Relaxed structures: Pnnm CuSe2(010) on I4/mmm RbAgO(110)

9 cells of CuSe2(010) on 4 of RbAgO(110), with [001] along [1-13]; the film is strained by +0.9% and −4.7% in the plane and +3.2% along its normal. The learned potential PET-MAD placed the film on the substrate, for up to three pairs of terminations. DFT then relaxed up to 6 Å on each side of the interface, with the rest of the substrate held and the rest of the film rigid, and the same atoms of each slab alone.

The interface (48 Ag, 36 Cu, 48 O, 48 Rb and 72 Se atoms), relaxed in r2SCAN+rVV10:
252
Lattice="8.6185 7.0481 0 -5.7457 14.0963 0 0 0 46.08" pbc="T T F"
Rb 0.003 2.295 6.66
Rb 2.879 4.753 6.661
Rb -2.87 9.343 6.66
Rb 2.876 9.343 6.66
Rb 0.006 11.801 6.661
Rb 5.752 11.801 6.661
Rb 0.003 16.391 6.66
Rb 2.879 18.849 6.661
O 0.008 4.995 6.989
O 5.753 4.995 6.989
Ag 0.003 7.048 6.967
Ag 5.749 7.048 6.967
O 0.002 9.101 6.993
O 5.747 9.101 6.993
O -2.865 12.043 6.989
O 2.88 12.043 6.989
Ag -2.87 14.096 6.967
Ag 2.876 14.096 6.967
O -2.871 16.149 6.993
O 2.875 16.149 6.993
Ag 0.005 4.983 9.035
Ag 5.751 4.983 9.035
Ag 0.002 9.119 9.037
Ag 5.747 9.119 9.037
Ag -2.868 12.031 9.035
Ag 2.878 12.031 9.035
Ag -2.871 16.167 9.037
Ag 2.874 16.167 9.037
O 0 5.002 11.083
O 5.746 5.002 11.083
Ag 0 7.048 11.093
Ag 5.746 7.048 11.093
O 0 9.094 11.083
O 5.746 9.094 11.083
O -2.873 12.05 11.083
O 2.873 12.05 11.083
Ag -2.873 14.096 11.093
Ag 2.873 14.096 11.093
O -2.873 16.142 11.083
O 2.873 16.142 11.083
Rb 0 2.209 11.246
Rb 2.873 4.84 11.246
Rb -2.873 9.257 11.246
Rb 2.873 9.257 11.246
Rb 0 11.888 11.246
Rb 5.746 11.888 11.246
Rb 0 16.305 11.246
Rb 2.873 18.936 11.246
Rb 0 4.84 13.877
Rb 5.746 4.84 13.877
Rb 0 9.257 13.877
Rb 5.746 9.257 13.877
Rb -2.873 11.888 13.877
Rb 2.873 11.888 13.877
Rb -2.873 16.305 13.877
Rb 2.873 16.305 13.877
Ag 0 0 14.03
O 0 2.046 14.04
O 2.873 5.002 14.04
Ag -2.873 7.048 14.03
Ag 2.873 7.048 14.03
O -2.873 9.094 14.04
O 2.873 9.094 14.04
O 0 12.051 14.04
O 5.746 12.05 14.04
Ag 0 14.096 14.03
O 0 16.142 14.04
O 2.873 19.099 14.04
Ag 0 2.055 16.085
Ag 2.873 4.993 16.085
Ag -2.873 9.104 16.085
Ag 2.873 9.104 16.085
Ag 0 12.041 16.085
Ag 5.746 12.041 16.085
Ag 0 16.152 16.085
Ag 2.873 19.089 16.085
Ag 0 0 18.141
O 0 2.046 18.131
O 2.873 5.002 18.131
Ag -2.873 7.048 18.141
Ag 2.873 7.048 18.141
O -2.873 9.094 18.131
O 2.873 9.094 18.131
O 0 12.051 18.131
O 5.746 12.05 18.131
Ag 0 14.096 18.141
O 0 16.142 18.131
O 2.873 19.099 18.131
Rb 0 4.84 18.294
Rb 5.746 4.84 18.294
Rb 0 9.257 18.294
Rb 5.746 9.257 18.294
Rb -2.873 11.888 18.294
Rb 2.873 11.888 18.294
Rb -2.873 16.305 18.294
Rb 2.873 16.305 18.294
Rb 0 2.209 20.925
Rb 2.873 4.84 20.925
Rb -2.873 9.257 20.925
Rb 2.873 9.257 20.925
Rb 0 11.888 20.925
Rb 5.746 11.888 20.925
Rb 0 16.305 20.925
Rb 2.873 18.936 20.925
O 5.745 5.012 21.044
Ag 5.747 7.054 21.035
Ag -2.873 14.077 21.033
O -2.873 16.122 21.045
O -0.001 5.014 21.052
Ag 0.002 7.058 21.05
O 0.002 9.098 21.082
O 5.746 9.096 21.061
O -2.871 12.038 21.058
O 2.875 12.056 21.087
Ag 2.873 14.098 21.057
O 2.872 16.14 21.061
Ag -0.02 5.009 23.096
Ag 5.731 5.017 23.089
Ag -0.027 9.101 23.134
Ag 5.722 9.092 23.108
Ag -2.873 12.011 23.107
Ag 2.865 12.071 23.137
Ag -2.875 16.094 23.088
Ag 2.864 16.166 23.11
O -0.026 4.995 25.121
O 5.703 5.012 25.109
O 5.709 9.094 25.136
O -2.889 12.011 25.13
O -2.888 16.078 25.113
O 2.839 16.177 25.131
Ag -0.037 7.041 25.217
Ag 5.706 7.048 25.208
O -0.047 9.085 25.16
O 2.855 12.099 25.168
Ag -2.878 14.046 25.201
Ag 2.847 14.139 25.215
Rb -0.036 2.227 25.324
Rb 2.786 4.695 25.348
Rb 2.896 9.36 25.498
Rb 5.767 11.81 25.478
Rb -0.073 16.44 25.485
Rb 2.815 18.895 25.496
Rb 0.027 11.775 25.628
Rb -2.909 9.355 25.685
Se 6.807 7.607 28.129
Se -1.829 13.086 28.244
Se -1.825 6.81 28.261
Se 3.93 11.405 28.334
Se 1.113 2.918 28.417
Se 3.981 5.278 28.405
Se 1.03 9.094 28.359
Se 1.114 15.329 28.396
Se 3.96 17.744 28.455
Cu 4.644 7.506 29.249
Cu 7.453 9.775 29.21
Cu -4.028 12.968 29.233
Cu 4.582 13.659 29.23
Cu -1.151 15.241 29.243
Cu 1.735 5.155 29.268
Cu -1.189 8.995 29.271
Cu 1.696 11.316 29.268
Cu 1.715 17.609 29.259
Se 2.197 20.072 29.422
Se -0.658 5.157 29.473
Se -0.694 11.436 29.541
Se 2.239 7.527 29.619
Se -0.648 17.644 29.564
Se -3.552 9.008 29.658
Se 5.098 9.88 29.697
Se 2.21 13.714 29.681
Se -3.521 15.349 29.652
Se -0.657 2.001 31.591
Se 2.226 4.372 31.62
Se 5.122 6.715 31.597
Se -0.65 8.268 31.613
Se 2.205 10.619 31.623
Se -3.533 12.206 31.594
Se 5.109 12.97 31.607
Se -0.654 14.535 31.616
Se 2.218 16.898 31.622
Cu 1.676 2.007 32.294
Cu 1.669 8.265 32.344
Cu 4.544 10.613 32.302
Cu -1.22 12.19 32.335
Cu 1.677 14.524 32.308
Cu 4.535 16.887 32.348
Cu 4.538 4.363 32.35
Cu -1.212 5.928 32.376
Cu 7.404 6.734 32.412
Se 1.127 5.91 32.999
Se 4.014 8.253 32.983
Se -1.741 9.831 32.981
Se 6.881 10.602 32.977
Se 1.115 12.17 32.996
Se -4.611 13.749 32.986
Se 4.007 14.511 32.99
Se -1.739 16.089 32.99
Se 1.132 18.456 32.988
Se 1.129 2.773 34.834
Se 4.001 5.123 34.834
Se -1.744 6.689 34.834
Se 6.874 7.472 34.834
Se 1.129 9.039 34.834
Se 4.001 11.388 34.834
Se -1.744 12.954 34.834
Se 1.129 15.304 34.834
Se 4.001 17.653 34.834
Cu 1.67 5.142 35.562
Cu 4.543 7.492 35.562
Cu -1.203 9.058 35.562
Cu 7.416 9.841 35.562
Cu 1.67 11.407 35.562
Cu -4.075 12.973 35.562
Cu 4.543 13.757 35.562
Cu -1.203 15.323 35.562
Cu 1.67 17.672 35.562
Se -0.67 5.166 36.233
Se 2.203 7.515 36.233
Se -3.542 9.082 36.233
Se 5.076 9.865 36.233
Se -0.67 11.431 36.233
Se 2.203 13.78 36.233
Se -3.542 15.347 36.233
Se -0.669 17.696 36.233
Se 2.203 20.045 36.233
Se -0.694 2.079 38.159
Se 2.179 4.429 38.159
Se 5.052 6.778 38.159
Se -0.694 8.344 38.159
Se 2.179 10.694 38.159
Se -3.567 12.26 38.159
Se 5.052 13.043 38.159
Se -0.694 14.609 38.159
Se 2.179 16.959 38.159
Cu 1.708 1.97 38.572
Cu 4.58 4.319 38.572
Cu -1.165 5.885 38.572
Cu 7.453 6.668 38.572
Cu 1.708 8.235 38.572
Cu 4.58 10.584 38.572
Cu -1.165 12.15 38.572
Cu 1.708 14.5 38.572
Cu 4.58 16.849 38.572
Se 1.07 5.989 39.504
Se 3.943 8.338 39.504
Se -1.802 9.905 39.504
Se 6.816 10.688 39.504
Se 1.07 12.254 39.504
Se -4.675 13.82 39.504
Se 3.943 14.603 39.504
Se -1.802 16.17 39.504
Se 1.07 18.519 39.504

The strained slab of Pnnm CuSe2(010) alone (36 Cu and 72 Se atoms), relaxed in r2SCAN+rVV10:
108
Lattice="8.6185 7.0481 0 -5.7457 14.0963 0 0 0 25.6" pbc="T T F"
Se 1.08 2.848 7.192
Se 3.952 5.198 7.192
Se -1.793 6.764 7.192
Se 6.825 7.547 7.192
Se 1.079 9.114 7.192
Se 3.952 11.463 7.192
Se -1.793 13.029 7.192
Se 1.079 15.379 7.192
Se 3.952 17.728 7.192
Cu 1.721 5.08 8.113
Cu 4.594 7.429 8.113
Cu -1.151 8.996 8.113
Cu 7.467 9.778 8.113
Cu 1.721 11.345 8.113
Cu -4.024 12.911 8.114
Cu 4.594 13.694 8.113
Cu -1.151 15.26 8.114
Cu 1.722 17.61 8.113
Se -0.666 5.152 8.477
Se 2.207 7.501 8.477
Se -3.538 9.067 8.478
Se 5.08 9.851 8.478
Se -0.666 11.417 8.478
Se 2.207 13.766 8.477
Se -3.538 15.333 8.479
Se -0.665 17.682 8.477
Se 2.207 20.031 8.478
Se -0.647 1.992 10.471
Se 2.227 4.342 10.471
Se 5.099 6.691 10.472
Se -0.646 8.258 10.471
Se 2.226 10.607 10.471
Se -3.519 12.173 10.472
Se 5.099 12.956 10.471
Se -0.646 14.523 10.472
Se 2.226 16.872 10.471
Cu 1.675 1.983 11.178
Cu 4.547 4.333 11.183
Cu -1.198 5.899 11.182
Cu 7.42 6.682 11.183
Cu 1.674 8.249 11.184
Cu 4.548 10.598 11.182
Cu -1.198 12.164 11.182
Cu 1.675 14.514 11.183
Cu 4.547 16.863 11.183
Se 1.135 5.89 11.848
Se 4.008 8.239 11.848
Se -1.737 9.805 11.847
Se 6.881 10.589 11.848
Se 1.136 12.155 11.847
Se -4.61 13.721 11.847
Se 4.008 14.504 11.848
Se -1.738 16.07 11.848
Se 1.135 18.42 11.848
Se 1.135 2.756 13.682
Se 4.007 5.105 13.682
Se -1.738 6.671 13.682
Se 6.88 7.455 13.682
Se 1.135 9.021 13.682
Se 4.007 11.37 13.682
Se -1.738 12.936 13.682
Se 1.135 15.286 13.682
Se 4.007 17.635 13.682
Cu 1.676 5.124 14.411
Cu 4.549 7.474 14.411
Cu -1.197 9.04 14.411
Cu 7.422 9.823 14.411
Cu 1.676 11.389 14.411
Cu -4.069 12.956 14.411
Cu 4.549 13.739 14.411
Cu -1.197 15.305 14.411
Cu 1.676 17.654 14.411
Se -0.664 5.148 15.082
Se 2.209 7.498 15.082
Se -3.536 9.064 15.082
Se 5.082 9.847 15.082
Se -0.663 11.413 15.082
Se 2.209 13.763 15.082
Se -3.536 15.329 15.082
Se -0.663 17.678 15.082
Se 2.209 20.028 15.082
Se -0.688 2.061 17.007
Se 2.185 4.411 17.007
Se 5.058 6.76 17.007
Se -0.688 8.326 17.007
Se 2.185 10.676 17.007
Se -3.561 12.242 17.007
Se 5.058 13.025 17.007
Se -0.688 14.591 17.007
Se 2.185 16.941 17.007
Cu 1.714 1.952 17.42
Cu 4.586 4.301 17.42
Cu -1.159 5.867 17.42
Cu 7.459 6.651 17.42
Cu 1.714 8.217 17.42
Cu 4.587 10.566 17.42
Cu -1.159 12.133 17.42
Cu 1.714 14.482 17.42
Cu 4.586 16.831 17.42
Se 1.076 5.971 18.352
Se 3.949 8.32 18.352
Se -1.796 9.887 18.352
Se 6.822 10.67 18.352
Se 1.076 12.236 18.352
Se -4.669 13.802 18.352
Se 3.949 14.585 18.352
Se -1.796 16.152 18.352
Se 1.076 18.501 18.352
